Relaxed structures from a DFT study of interstitial H in amorphous In-Ga-Zn oxide (In:Ga:Zn = 1:1:2)

They can include metastable forms and reference structures, such as a clean host or a free molecule. Learned potentials proposed many of the starting structures, and made any amorphous part.

A periodic cell (Ga18HIn18O90Zn36, charge +1), relaxed in HSE06:
163
Lattice="12.7859 0 0 0 12.7859 0 0 0 12.7859" pbc="T T T"
O 11.053 7.512 0.011
Ga 12.653 8.422 0.072
Zn 11.099 11.47 0.272
O 2.836 5.533 0.51
In 4.862 10.133 0.491
O 12.631 10.214 0.46
In 11.517 2.24 0.577
Zn 8.496 3.104 0.587
Zn 7.234 7.603 0.73
O 6.934 9.621 0.671
O 9.712 10.207 0.745
O 4.913 12.24 0.707
In 10.432 5.514 0.889
O 6.652 2.591 0.981
O 7.987 12.574 0.987
In 0.95 5.12 1.215
O 1.483 12.706 1.222
O 2.852 10.097 1.288
O 11.222 0.294 1.359
O 0.754 7.438 1.411
Ga 8.148 10.833 1.438
Ga 1.243 10.915 1.396
Zn 6.384 0.672 1.581
O 10.11 3.443 1.601
In 4.455 6.433 1.607
O 8.933 6.97 1.619
Zn 10.063 8.545 1.61
H 1.674 7.625 1.703
O 0.351 2.595 1.935
O 11.89 5.529 2.381
O 6.213 7.326 2.523
O 4.711 4.673 2.642
Zn 4.234 11.965 2.569
Zn 6.271 3.563 2.858
O 4.949 10.051 2.899
In 1.499 1.085 2.957
O 2.959 7.354 2.96
Ga 10.976 0.361 3.126
O 1.611 4.631 3.138
O 0.948 10.338 3.144
O 3.257 2.154 3.201
Zn 7.89 6.277 3.157
Zn 12.286 7.157 3.224
O 11.181 8.672 3.187
O 8.049 10.303 3.235
Zn 12.467 3.776 3.316
O 7.926 4.403 3.29
In 2.968 9.389 3.319
O 5.707 0.249 3.383
Zn 9.568 3.474 3.495
Ga 3.323 3.927 3.517
O 9.555 1.398 3.639
In 6.427 8.86 3.885
Ga 12.125 10.046 3.92
O 10.818 11.44 3.918
O 2.885 12.477 3.904
O 12.47 0.965 4.083
Zn 2.084 6.194 4.294
Ga 4.35 1.224 4.525
O 5.561 2.731 4.583
O 11.1 3.899 4.616
Ga 9.162 10.838 4.558
O 8.039 7.475 4.738
O 0.303 6.64 4.949
Zn 6.319 11.848 4.878
O 3.146 4.755 5.221
Ga 8.937 1.167 5.31
O 3.057 9.701 5.361
O 8.271 12.262 5.492
Zn 11.529 5.479 5.576
O 6.621 10.021 5.6
O 12.529 9.608 5.662
Zn 3.047 11.611 5.691
O 5.074 7.461 5.757
Ga 12.203 1.147 5.874
O 8.112 2.66 5.937
O 4.87 12.591 5.861
O 3.321 1.806 6.029
Ga 6.346 3.191 6.143
Zn 6.963 6.642 6.106
Zn 9.331 8.099 6.118
O 9.687 10.032 6.127
Zn 4.52 5.648 6.248
O 10.421 1.375 6.469
O 6.354 4.948 6.636
In 0.309 7.895 6.638
Ga 3.784 8.541 6.563
O 10.944 7.16 6.673
O 0.553 2.27 6.787
O 12.746 12.46 6.767
Zn 9.501 3.433 6.927
In 2.531 3.459 6.903
O 2.324 7.546 7.121
In 11.655 10.795 7.078
O 10.945 4.541 7.254
Ga 6.517 9.327 7.307
Zn 8.551 11.33 7.33
O 7.703 7.874 7.503
In 4.325 0.756 7.645
O 2.64 11.949 7.602
O 1.057 4.74 7.709
O 5.755 2.442 7.771
Zn 1.303 0.693 7.937
O 4.8 9.247 7.936
O 3.803 4.934 7.96
In 12.385 3.388 8.266
O 10.259 11.581 8.365
In 10.003 0.865 8.534
O 0.289 9.935 8.471
O 7.306 10.472 8.499
O 7.973 0.315 8.559
O 2.804 2 8.613
In 11 6.163 8.588
In 2.186 6.136 8.706
O 0.052 7.179 8.727
O 9.133 2.804 8.791
Ga 1.736 11.04 8.972
O 11.795 1.573 9.2
Zn 5.282 4.755 9.169
O 5.172 12.445 9.196
In 7.134 2.116 9.258
Zn 7.779 7.275 9.356
Zn 4.561 10.515 9.429
Ga 6.935 11.908 9.689
O 9.412 6.206 9.825
Ga 12.562 8.718 9.771
O 1.068 12.56 9.763
O 11.532 4.389 9.923
O 6.208 6.265 9.913
O 2.806 10.073 10.036
O 10.799 9.003 10.113
Zn 10.101 10.816 10.212
Ga 3.137 2.571 10.307
O 3.19 6.719 10.389
Ga 12.386 0.468 10.57
O 7.292 3.713 10.602
O 1.906 3.933 10.572
In 9.543 3.875 10.59
O 4.581 3.696 10.779
O 8.375 11.498 10.896
O 6.662 1.026 11.086
O 5.698 10.799 11.062
Zn 0.137 3.759 11.159
Zn 5.106 7.198 11.177
Zn 9.84 7.704 11.249
O 7.942 8.069 11.237
Zn 2.682 8.524 11.195
O 11.138 12.131 11.219
O 0.745 8.344 11.266
O 3.411 1.219 11.515
Zn 3.193 5.089 11.519
Zn 7.216 5.482 11.535
Zn 7.415 9.877 11.519
Zn 4.956 12.748 11.526
O 0.166 1.731 11.817
O 9.633 2.099 11.949
Zn 5.983 2.813 11.919
Zn 8.495 0.431 11.992
O 8.933 4.897 12.333
O 4.227 8.4 12.363
Zn 1.85 0.902 12.466
O 12.198 4.448 12.757
O 5.942 6.252 12.784

A periodic cell (Ga18HIn18O90Zn36, charge -1), relaxed in r2SCAN:
163
Lattice="12.7859 0 0 0 12.7859 0 0 0 12.7859" pbc="T T T"
O 5.948 6.333 0.02
O 11.027 7.562 0.038
Ga 12.674 8.42 0.149
In 4.874 10.248 0.142
Zn 11.09 11.445 0.282
O 12.684 10.256 0.413
O 2.928 5.59 0.503
O 4.868 12.308 0.486
In 11.514 2.225 0.559
Zn 8.499 3.139 0.665
O 6.868 9.658 0.685
O 9.655 10.219 0.744
Zn 7.225 7.661 0.83
In 10.458 5.555 0.912
O 6.649 2.605 0.976
O 7.931 12.587 0.988
In 0.983 5.508 1.186
O 1.502 12.682 1.203
O 11.175 0.277 1.348
Ga 1.29 10.883 1.411
Zn 6.288 0.671 1.502
O 0.784 7.605 1.5
O 3.06 10.31 1.474
Ga 8.095 10.853 1.503
O 10.162 3.459 1.596
Zn 10.042 8.569 1.638
In 4.489 6.433 1.675
O 8.923 6.987 1.661
O 0.344 2.504 1.905
O 11.885 5.609 2.423
Zn 4.079 11.827 2.446
O 4.76 4.609 2.628
O 6.254 7.275 2.591
Zn 6.309 3.497 2.88
In 1.47 1.054 2.967
O 1.636 4.681 3.031
Ga 10.931 0.359 3.125
O 0.934 10.308 3.142
O 5.537 0.118 3.208
O 3.237 2.136 3.184
Zn 12.537 3.826 3.175
O 7.991 4.344 3.213
Zn 7.937 6.228 3.202
O 3.211 7.294 3.2
Zn 12.406 7.292 3.155
O 11.119 8.691 3.227
O 7.96 10.34 3.271
Ga 3.304 3.917 3.439
In 2.941 9.314 3.424
Zn 9.655 3.473 3.522
O 4.938 10.086 3.475
O 9.526 1.424 3.633
Ga 12.082 10.072 3.928
O 10.76 11.441 3.912
O 2.829 12.466 3.928
O 12.456 0.875 4.075
In 6.247 8.55 4.215
Zn 2.089 6.175 4.309
Ga 4.342 1.113 4.453
O 5.68 2.509 4.496
O 11.234 3.854 4.545
Ga 9.076 10.87 4.586
Zn 6.048 11.478 4.618
O 0.332 6.669 4.922
O 8.052 7.299 4.856
O 3.159 4.71 5.178
Ga 8.947 1.19 5.337
Zn 11.609 5.435 5.519
O 2.776 9.67 5.491
O 8.237 12.296 5.511
O 12.493 9.618 5.662
O 6.793 9.942 5.697
Zn 2.972 11.586 5.693
O 5.008 7.573 5.776
O 4.863 12.455 5.813
Ga 12.236 1.066 5.869
O 3.415 1.769 6.007
O 8.143 2.669 6.024
Ga 6.322 3.07 6.088
Zn 4.527 5.734 6.146
Zn 9.373 8.117 6.073
O 9.682 10.032 6.13
O 10.469 1.22 6.428
O 6.209 4.862 6.362
Zn 7.518 6.199 6.391
O 10.975 7.151 6.637
In 0.316 7.91 6.637
Ga 3.692 8.572 6.623
O 0.617 2.195 6.753
O 0.052 12.385 6.765
In 2.586 3.433 6.856
Zn 9.188 3.868 7.086
In 11.607 10.8 7.085
O 11.025 4.464 7.175
O 2.297 7.514 7.206
H 8.679 5.409 7.315
Zn 8.456 11.35 7.274
Ga 6.519 9.23 7.365
In 4.367 0.677 7.612
O 1.066 4.688 7.637
O 7.719 7.821 7.581
O 2.684 11.92 7.648
O 5.747 2.368 7.739
Zn 1.335 0.676 7.942
O 3.83 4.962 7.92
O 4.773 9.263 7.96
In 12.39 3.321 8.216
O 10.2 11.595 8.365
In 9.944 0.901 8.455
In 10.976 6.094 8.513
O 0.281 9.912 8.486
O 7.308 10.447 8.516
O 7.91 0.315 8.602
O 2.827 2.001 8.59
In 2.137 6.048 8.742
O 0.026 7.133 8.749
O 9.111 2.833 8.806
Ga 1.716 11.027 8.996
O 11.774 1.524 9.151
Zn 5.229 4.885 9.2
In 7.107 2.154 9.273
O 5.13 12.463 9.335
Zn 7.844 7.286 9.418
Zn 4.543 10.482 9.446
Ga 6.936 11.845 9.715
Ga 12.523 8.679 9.776
O 1.077 12.571 9.773
O 11.539 4.343 9.898
O 9.473 6.199 9.886
O 6.213 6.336 9.947
O 10.765 9.03 10.097
O 2.789 10.105 10.116
Zn 10.105 10.855 10.199
Ga 3.102 2.668 10.255
O 3.223 6.732 10.36
O 1.901 4.085 10.472
Ga 12.372 0.48 10.552
O 7.281 3.804 10.593
In 9.543 3.898 10.616
O 4.578 3.752 10.768
O 8.387 11.528 10.936
O 5.808 10.609 10.964
O 6.648 1.123 11.128
Zn 0.153 3.859 11.17
Zn 5.104 7.266 11.204
Zn 2.61 8.473 11.16
O 11.152 12.132 11.238
Zn 9.9 7.69 11.259
O 7.995 8.024 11.308
O 0.696 8.291 11.28
Zn 4.881 0.189 11.398
O 3.314 1.371 11.523
Zn 3.242 5.133 11.53
Zn 7.25 5.569 11.584
Zn 7.578 9.851 11.574
O 0.147 1.795 11.767
Zn 6.012 2.924 11.932
Zn 8.481 0.466 12.022
O 9.617 2.113 11.973
O 4.138 8.437 12.349
O 8.925 4.907 12.384
Zn 1.793 0.975 12.505
O 12.28 4.585 12.771

A periodic cell (Ga18HIn18O90Zn36, charge -1), relaxed in HSE06:
163
Lattice="12.7859 0 0 0 12.7859 0 0 0 12.7859" pbc="T T T"
O 5.954 6.339 0.032
O 11.027 7.577 0.027
Ga 12.676 8.424 0.129
In 4.876 10.245 0.157
Zn 11.102 11.426 0.286
O 12.704 10.252 0.418
O 2.946 5.614 0.505
O 4.862 12.288 0.505
In 11.489 2.169 0.577
Zn 8.505 3.163 0.669
O 6.867 9.662 0.681
Zn 7.222 7.668 0.846
O 9.657 10.215 0.753
In 10.488 5.563 0.888
O 6.656 2.593 0.975
O 7.925 12.576 0.983
In 1.007 5.544 1.187
O 1.52 12.671 1.221
O 11.176 0.247 1.377
Ga 1.296 10.873 1.432
Zn 6.29 0.656 1.51
O 0.779 7.617 1.486
O 3.062 10.298 1.487
Ga 8.103 10.85 1.504
O 10.191 3.465 1.575
O 8.931 6.986 1.648
Zn 10.053 8.565 1.643
In 4.502 6.405 1.694
O 0.311 2.479 1.912
O 11.881 5.63 2.415
Zn 4.053 11.848 2.439
O 4.747 4.594 2.644
O 6.247 7.27 2.6
Zn 6.306 3.488 2.883
In 1.461 1.056 2.968
O 1.632 4.682 3.013
Zn 12.514 3.846 3.141
Zn 12.41 7.303 3.146
O 5.519 0.117 3.211
Ga 10.951 0.349 3.152
O 3.215 2.137 3.2
O 7.995 4.34 3.164
Zn 7.95 6.228 3.19
O 3.204 7.29 3.186
O 11.129 8.702 3.234
O 0.941 10.289 3.154
O 7.981 10.364 3.272
Ga 3.285 3.912 3.448
In 2.96 9.303 3.422
Zn 9.653 3.465 3.5
O 4.948 10.062 3.469
O 9.548 1.417 3.642
Ga 12.092 10.07 3.945
O 10.779 11.441 3.941
O 2.817 12.477 3.928
O 12.47 0.875 4.098
In 6.236 8.529 4.227
Zn 2.081 6.17 4.3
Ga 4.335 1.113 4.457
O 5.684 2.495 4.499
O 11.22 3.876 4.529
Ga 9.084 10.879 4.594
Zn 6.012 11.459 4.606
O 0.329 6.674 4.921
O 8.047 7.293 4.851
O 3.133 4.703 5.182
Ga 8.964 1.195 5.342
Zn 11.585 5.443 5.514
O 2.8 9.676 5.475
O 8.27 12.303 5.527
O 12.492 9.617 5.682
O 6.783 9.933 5.686
Zn 2.964 11.591 5.692
O 4.983 7.563 5.759
O 4.851 12.463 5.808
Ga 12.245 1.078 5.886
O 3.424 1.788 6.017
O 8.156 2.674 6.011
Ga 6.336 3.061 6.081
Zn 4.532 5.715 6.123
Zn 9.363 8.119 6.074
O 9.687 10.03 6.132
O 6.214 4.852 6.317
O 10.48 1.249 6.436
Zn 7.507 6.2 6.388
O 10.963 7.137 6.634
In 0.293 7.899 6.628
Ga 3.691 8.575 6.616
O 0.616 2.204 6.782
O 0.04 12.394 6.778
In 2.595 3.434 6.878
Zn 9.204 3.861 7.09
In 11.612 10.808 7.09
O 11.043 4.466 7.192
O 2.278 7.539 7.197
H 8.694 5.418 7.307
Zn 8.472 11.352 7.281
Ga 6.521 9.243 7.361
In 4.375 0.689 7.599
O 7.702 7.824 7.576
O 2.675 11.933 7.645
O 5.774 2.365 7.737
O 1.091 4.669 7.695
Zn 1.349 0.687 7.948
O 3.834 4.976 7.91
O 4.777 9.255 7.949
In 12.393 3.328 8.238
In 9.95 0.915 8.446
O 10.211 11.614 8.355
In 10.974 6.092 8.514
O 0.264 9.935 8.498
O 7.298 10.464 8.507
O 7.931 0.334 8.611
O 2.855 2.002 8.595
In 2.155 6.078 8.71
O 0.009 7.147 8.729
O 9.108 2.837 8.815
Ga 1.702 11.044 8.988
O 11.758 1.538 9.169
Zn 5.194 4.881 9.229
In 7.114 2.157 9.277
O 5.142 12.465 9.288
Zn 7.837 7.271 9.409
Zn 4.543 10.502 9.422
Ga 6.94 11.869 9.702
Ga 12.514 8.686 9.765
O 1.066 12.583 9.773
O 11.529 4.332 9.913
O 9.478 6.206 9.874
O 6.213 6.312 9.958
O 10.764 9.039 10.092
O 2.788 10.112 10.077
Zn 10.107 10.868 10.189
Ga 3.107 2.632 10.274
O 3.205 6.708 10.354
O 1.896 4.013 10.529
Ga 12.36 0.481 10.553
O 7.295 3.777 10.622
In 9.546 3.882 10.624
O 4.573 3.73 10.776
O 8.383 11.527 10.921
O 5.783 10.678 10.973
O 6.638 1.103 11.106
Zn 2.611 8.482 11.121
Zn 0.135 3.844 11.2
Zn 5.107 7.251 11.217
O 11.161 12.123 11.245
Zn 9.885 7.71 11.25
O 7.98 8.047 11.277
O 0.694 8.308 11.262
Zn 4.888 0.137 11.394
O 3.317 1.322 11.522
Zn 3.204 5.11 11.532
Zn 7.255 5.561 11.589
Zn 7.543 9.867 11.561
O 0.122 1.774 11.795
Zn 6.01 2.892 11.933
Zn 8.462 0.459 12.018
O 9.617 2.105 11.982
O 4.145 8.476 12.294
O 8.951 4.914 12.373
Zn 1.785 0.961 12.51
O 12.322 4.664 12.77

A periodic cell (Ga18HIn18O90Zn36, charge -1), relaxed in r2SCAN:
163
Lattice="12.7859 0 0 0 12.7859 0 0 0 12.7859" pbc="T T T"
O 5.934 6.323 0.031
O 11.018 7.584 0.033
Ga 12.658 8.458 0.14
In 4.864 10.247 0.145
Zn 11.08 11.482 0.285
O 12.668 10.288 0.419
O 2.919 5.58 0.461
O 4.857 12.314 0.508
In 11.529 2.254 0.566
Zn 8.515 3.141 0.651
O 6.862 9.668 0.679
Zn 7.226 7.661 0.799
O 9.661 10.24 0.76
O 6.648 2.586 0.93
In 10.426 5.578 0.918
O 7.935 12.589 1.006
In 0.949 5.556 1.098
O 1.505 12.697 1.185
O 11.16 0.305 1.362
Ga 1.287 10.896 1.409
Zn 6.284 0.661 1.495
O 0.793 7.64 1.476
O 3.051 10.314 1.468
Ga 8.09 10.847 1.507
O 10.162 3.476 1.617
In 4.462 6.457 1.649
Zn 10.044 8.585 1.644
O 8.909 7.016 1.683
O 0.321 2.525 1.949
O 11.873 5.658 2.379
Zn 4.095 11.833 2.44
O 4.699 4.596 2.585
O 6.237 7.288 2.576
Zn 6.303 3.554 2.705
In 1.421 1.033 2.966
O 1.564 4.76 2.959
Ga 10.879 0.377 3.134
O 3.192 2.127 3.147
Zn 12.43 7.315 3.142
O 0.94 10.334 3.15
O 5.539 0.166 3.231
Zn 12.48 3.886 3.159
O 7.96 4.358 3.152
Zn 7.914 6.244 3.217
O 3.222 7.304 3.21
O 11.134 8.708 3.222
Ga 3.163 3.923 3.274
O 7.95 10.322 3.284
In 2.948 9.326 3.414
O 4.951 10.122 3.45
Zn 9.617 3.486 3.537
O 9.486 1.447 3.664
Ga 12.082 10.091 3.931
O 10.739 11.448 3.915
O 2.828 12.454 3.939
O 12.419 0.859 4.082
In 6.273 8.594 4.168
Zn 2.079 6.191 4.313
Ga 4.262 1.055 4.439
O 5.628 2.596 4.468
O 11.193 3.941 4.547
H 4.979 3.3 4.624
Ga 9.069 10.877 4.6
Zn 6.076 11.515 4.638
O 0.316 6.689 4.915
O 7.979 7.25 4.915
O 3.116 4.657 5.076
Ga 8.867 1.244 5.369
Zn 11.48 5.524 5.525
O 2.908 9.599 5.497
O 8.199 12.311 5.5
O 12.525 9.64 5.662
O 6.755 9.936 5.706
Zn 3.019 11.522 5.723
O 5.127 7.379 5.805
O 4.857 12.467 5.814
Ga 12.184 1.066 5.869
O 3.408 1.796 5.967
O 8.067 2.749 5.993
Zn 4.71 5.406 5.966
Zn 9.295 8.099 6.135
O 9.657 10.03 6.142
Ga 6.373 3.527 6.314
O 10.417 1.24 6.433
Zn 7.012 6.401 6.424
In 0.345 7.918 6.632
Ga 3.784 8.431 6.615
O 0.56 2.232 6.714
O 10.956 7.189 6.651
In 2.536 3.443 6.813
O 0.001 12.412 6.801
In 11.598 10.786 7.09
O 10.811 4.555 7.208
O 2.324 7.465 7.166
Zn 9.017 3.921 7.253
Zn 8.455 11.409 7.292
Ga 6.559 9.292 7.41
In 4.374 0.746 7.589
O 1.029 4.712 7.615
O 7.286 4.828 7.572
O 7.745 7.859 7.609
O 2.667 11.951 7.629
O 5.724 2.469 7.794
O 3.903 4.935 7.837
Zn 1.296 0.703 7.949
O 4.808 9.198 7.964
In 12.286 3.372 8.128
O 10.202 11.588 8.375
In 9.986 0.889 8.479
O 2.796 2.016 8.547
O 0.292 9.941 8.484
O 7.308 10.508 8.549
O 7.925 0.34 8.563
In 11.014 6.165 8.565
In 2.222 6.004 8.706
O 0.058 7.177 8.734
O 9.17 2.79 8.893
Zn 5.484 4.804 8.998
Ga 1.733 11.052 8.988
O 11.831 1.543 9.127
In 7.14 2.181 9.264
O 5.119 12.474 9.282
Zn 7.819 7.224 9.431
Zn 4.561 10.499 9.402
Ga 6.937 11.938 9.739
Ga 12.543 8.711 9.772
O 1.1 12.581 9.8
O 11.564 4.37 9.875
O 9.473 6.202 9.894
O 6.199 6.317 9.978
O 10.775 9.035 10.088
O 2.813 10.111 10.089
Ga 3.142 2.684 10.203
Zn 10.108 10.858 10.211
O 3.216 6.749 10.35
O 1.939 4.096 10.444
Ga 12.39 0.504 10.556
In 9.577 3.92 10.648
O 4.628 3.75 10.691
O 7.328 3.756 10.664
O 8.397 11.542 10.941
O 5.776 10.683 10.978
O 6.674 1.048 11.082
Zn 0.189 3.858 11.133
Zn 2.616 8.482 11.138
Zn 5.085 7.253 11.193
O 11.148 12.166 11.232
Zn 9.877 7.726 11.263
O 7.978 8.052 11.317
O 0.699 8.334 11.284
Zn 4.877 0.15 11.382
O 3.348 1.383 11.486
Zn 3.316 5.124 11.488
Zn 7.544 9.877 11.548
Zn 7.202 5.517 11.596
O 0.17 1.809 11.777
Zn 5.987 2.876 11.888
Zn 8.515 0.464 12.039
O 9.645 2.119 12.001
O 8.917 4.929 12.398
O 4.137 8.432 12.353
Zn 1.83 0.969 12.47
O 12.254 4.568 12.731

A periodic cell (Ga18HIn18O90Zn36, charge -1), relaxed in HSE06:
163
Lattice="12.7859 0 0 0 12.7859 0 0 0 12.7859" pbc="T T T"
O 5.923 6.322 0.022
Ga 12.643 8.448 0.106
In 4.86 10.233 0.157
Zn 11.091 11.46 0.295
O 12.678 10.271 0.428
O 2.919 5.627 0.467
O 4.858 12.276 0.545
In 11.493 2.199 0.588
Zn 8.518 3.154 0.624
O 6.861 9.659 0.643
Zn 7.215 7.654 0.783
O 9.665 10.221 0.751
O 6.664 2.555 0.942
In 10.456 5.584 0.897
O 7.94 12.559 1.013
In 0.968 5.574 1.126
O 1.506 12.66 1.228
O 11.137 0.276 1.392
Ga 1.286 10.858 1.435
Zn 6.299 0.627 1.526
O 0.762 7.64 1.454
O 3.049 10.279 1.477
Ga 8.096 10.817 1.485
O 10.168 3.481 1.593
O 8.909 7.013 1.65
Zn 10.052 8.573 1.641
In 4.471 6.43 1.666
O 0.278 2.484 1.952
O 11.86 5.667 2.389
Zn 4.068 11.831 2.447
O 4.689 4.593 2.589
O 6.228 7.299 2.563
Zn 6.3 3.533 2.704
In 1.4 1.022 2.979
O 1.571 4.732 2.955
Zn 12.467 3.885 3.133
O 7.954 4.375 3.146
Zn 12.419 7.326 3.13
O 5.527 0.117 3.235
Ga 10.874 0.376 3.163
O 3.135 2.125 3.173
Zn 7.922 6.256 3.192
O 3.2 7.299 3.185
O 11.133 8.719 3.225
O 0.946 10.3 3.17
Ga 3.185 3.911 3.326
O 7.984 10.28 3.264
In 2.978 9.31 3.419
O 4.963 10.105 3.433
Zn 9.608 3.49 3.506
O 9.481 1.45 3.674
Ga 12.081 10.092 3.941
O 10.74 11.447 3.927
O 2.826 12.47 3.959
O 12.413 0.861 4.105
In 6.341 8.645 4.113
O 5.639 2.496 4.298
Zn 2.062 6.184 4.29
Ga 4.275 1.086 4.424
O 11.178 3.937 4.53
Ga 9.065 10.877 4.594
Zn 6.038 11.532 4.659
H 5.227 3.242 4.755
O 0.31 6.699 4.913
O 8.002 7.328 4.856
O 3.082 4.678 5.093
Ga 8.835 1.253 5.365
Zn 11.507 5.507 5.513
O 2.962 9.612 5.482
O 8.211 12.31 5.492
O 12.51 9.648 5.677
O 6.743 9.958 5.691
Zn 3.038 11.537 5.734
O 5.144 7.354 5.805
O 4.853 12.515 5.837
Ga 12.175 1.106 5.885
O 3.505 1.887 5.992
Zn 4.697 5.386 5.956
O 8.024 2.706 6.068
Zn 9.312 8.118 6.137
O 9.662 10.05 6.142
O 10.403 1.283 6.424
Zn 7.032 6.502 6.369
Ga 6.462 3.703 6.465
O 10.946 7.17 6.646
In 0.317 7.921 6.619
Ga 3.81 8.43 6.596
O 0.574 2.243 6.739
In 2.545 3.467 6.839
O 12.75 12.443 6.811
O 2.31 7.516 7.145
In 11.592 10.81 7.087
Zn 9.137 3.882 7.189
O 10.919 4.538 7.215
Zn 8.467 11.424 7.288
O 7.543 4.976 7.44
Ga 6.562 9.331 7.4
In 4.405 0.825 7.589
O 7.751 7.919 7.6
O 2.652 11.971 7.623
O 1.057 4.709 7.674
O 3.861 4.964 7.834
Zn 1.309 0.705 7.944
O 4.817 9.204 7.948
O 5.738 2.702 7.987
In 12.342 3.374 8.193
O 10.203 11.623 8.365
In 9.994 0.919 8.454
O 0.258 9.964 8.483
O 7.283 10.562 8.531
O 7.945 0.379 8.569
O 2.817 2.017 8.562
In 11.016 6.153 8.552
In 2.224 6.072 8.663
O 0.038 7.197 8.707
O 9.19 2.819 8.903
Ga 1.707 11.063 8.965
Zn 5.309 4.655 9.106
O 11.815 1.558 9.15
O 5.139 12.516 9.211
In 7.197 2.186 9.323
Zn 4.546 10.556 9.35
Zn 7.777 7.097 9.353
Ga 6.937 11.983 9.729
Ga 12.518 8.723 9.757
O 1.073 12.583 9.788
O 11.569 4.372 9.904
O 6.163 6.197 9.947
O 9.477 6.189 9.865
O 2.807 10.113 10.023
O 10.758 9.04 10.079
Zn 10.097 10.867 10.196
Ga 3.109 2.598 10.261
O 3.175 6.711 10.349
O 1.913 3.984 10.522
Ga 12.369 0.493 10.557
O 7.343 3.709 10.748
In 9.593 3.924 10.654
O 4.574 3.682 10.781
O 8.38 11.524 10.925
O 5.726 10.78 10.972
O 6.673 1.004 11.082
Zn 2.615 8.496 11.089
Zn 0.158 3.827 11.19
Zn 5.08 7.202 11.164
Zn 9.824 7.733 11.23
O 7.916 8.035 11.235
O 11.145 12.149 11.24
O 0.693 8.361 11.255
Zn 4.886 0.075 11.402
O 3.325 1.269 11.496
Zn 3.23 5.089 11.502
Zn 7.478 9.863 11.485
Zn 7.198 5.5 11.598
O 0.137 1.767 11.812
Zn 5.971 2.822 11.922
Zn 8.51 0.435 12.048
O 9.648 2.104 12.002
O 4.162 8.471 12.25
O 8.949 4.944 12.381
Zn 1.797 0.928 12.501
O 12.284 4.622 12.758
O 11.002 7.587 12.781
